Relaxed structures: Fe(110) on Ta2C(0001) (anti-CdI2 structure)

The metal film is strained to fit the substrate, and the learned potential PET-MAD placed it. DFT then relaxed the substrate's upper half and the film's two nearest planes, with the rest of the film rigid.

The substrate's slab alone (12 C and 24 Ta atoms), relaxed in r2SCAN+rVV10:
36
Lattice="-3.1028 -5.3742 0 7.757 -2.6871 0 0 0 26.3072" pbc="T T F"
Ta 3.104 -7.166 5.5
Ta -1.55 -4.479 5.5
Ta 1.553 -4.479 5.5
Ta 4.656 -4.479 5.5
Ta 0.001 -1.792 5.5
Ta 3.104 -1.792 5.5
C 0.001 -5.375 6.71
C 3.103 -5.375 6.71
C -1.551 -2.688 6.71
C 1.552 -2.688 6.71
C 4.655 -2.688 6.71
C 0.001 0 6.71
Ta 1.551 -6.27 7.956
Ta 4.654 -6.27 7.956
Ta 0 -3.583 7.956
Ta 3.103 -3.583 7.956
Ta 6.206 -3.583 7.956
Ta 1.551 -0.896 7.956
Ta 3.112 -7.171 10.431
Ta -1.543 -4.484 10.431
Ta 1.56 -4.484 10.431
Ta 4.663 -4.484 10.431
Ta 0.009 -1.796 10.431
Ta 3.112 -1.796 10.431
C 0.006 -5.378 11.674
C 3.109 -5.378 11.674
C -1.546 -2.691 11.674
C 1.557 -2.691 11.674
C 4.66 -2.691 11.674
C 0.006 -0.003 11.674
Ta 1.556 -6.272 12.886
Ta 4.659 -6.272 12.886
Ta 0.004 -3.585 12.886
Ta 3.107 -3.585 12.886
Ta 6.21 -3.585 12.886
Ta 1.556 -0.898 12.886

The strained film alone (36 Fe atoms), relaxed in r2SCAN+rVV10:
36
Lattice="-3.1028 -5.3742 0 7.757 -2.6871 0 0 0 26.3072" pbc="T T F"
Fe 4.212 -5.876 15.018
Fe 1.627 -4.98 15.018
Fe 6.108 -4.383 15.018
Fe -0.959 -4.084 15.018
Fe 3.523 -3.487 15.017
Fe 0.937 -2.592 15.018
Fe 5.419 -1.994 15.018
Fe 2.833 -1.099 15.018
Fe 0.247 -0.203 15.018
Fe 5.506 -6.318 17.07
Fe 2.92 -5.422 17.071
Fe 0.335 -4.526 17.071
Fe 4.816 -3.929 17.07
Fe 2.231 -3.034 17.07
Fe 6.713 -2.437 17.071
Fe -0.355 -2.138 17.071
Fe 4.127 -1.541 17.071
Fe 1.541 -0.645 17.071
Fe 4.211 -5.88 19.134
Fe 1.626 -4.984 19.134
Fe 6.108 -4.387 19.134
Fe -0.96 -4.089 19.134
Fe 3.522 -3.491 19.134
Fe 0.936 -2.596 19.134
Fe 5.418 -1.999 19.134
Fe 2.832 -1.103 19.134
Fe 0.247 -0.207 19.134
Fe 5.504 -6.328 21.152
Fe 2.918 -5.432 21.152
Fe 0.333 -4.536 21.152
Fe 4.815 -3.939 21.152
Fe 2.229 -3.044 21.152
Fe 6.711 -2.446 21.152
Fe -0.357 -2.148 21.152
Fe 4.125 -1.551 21.152
Fe 1.539 -0.655 21.152
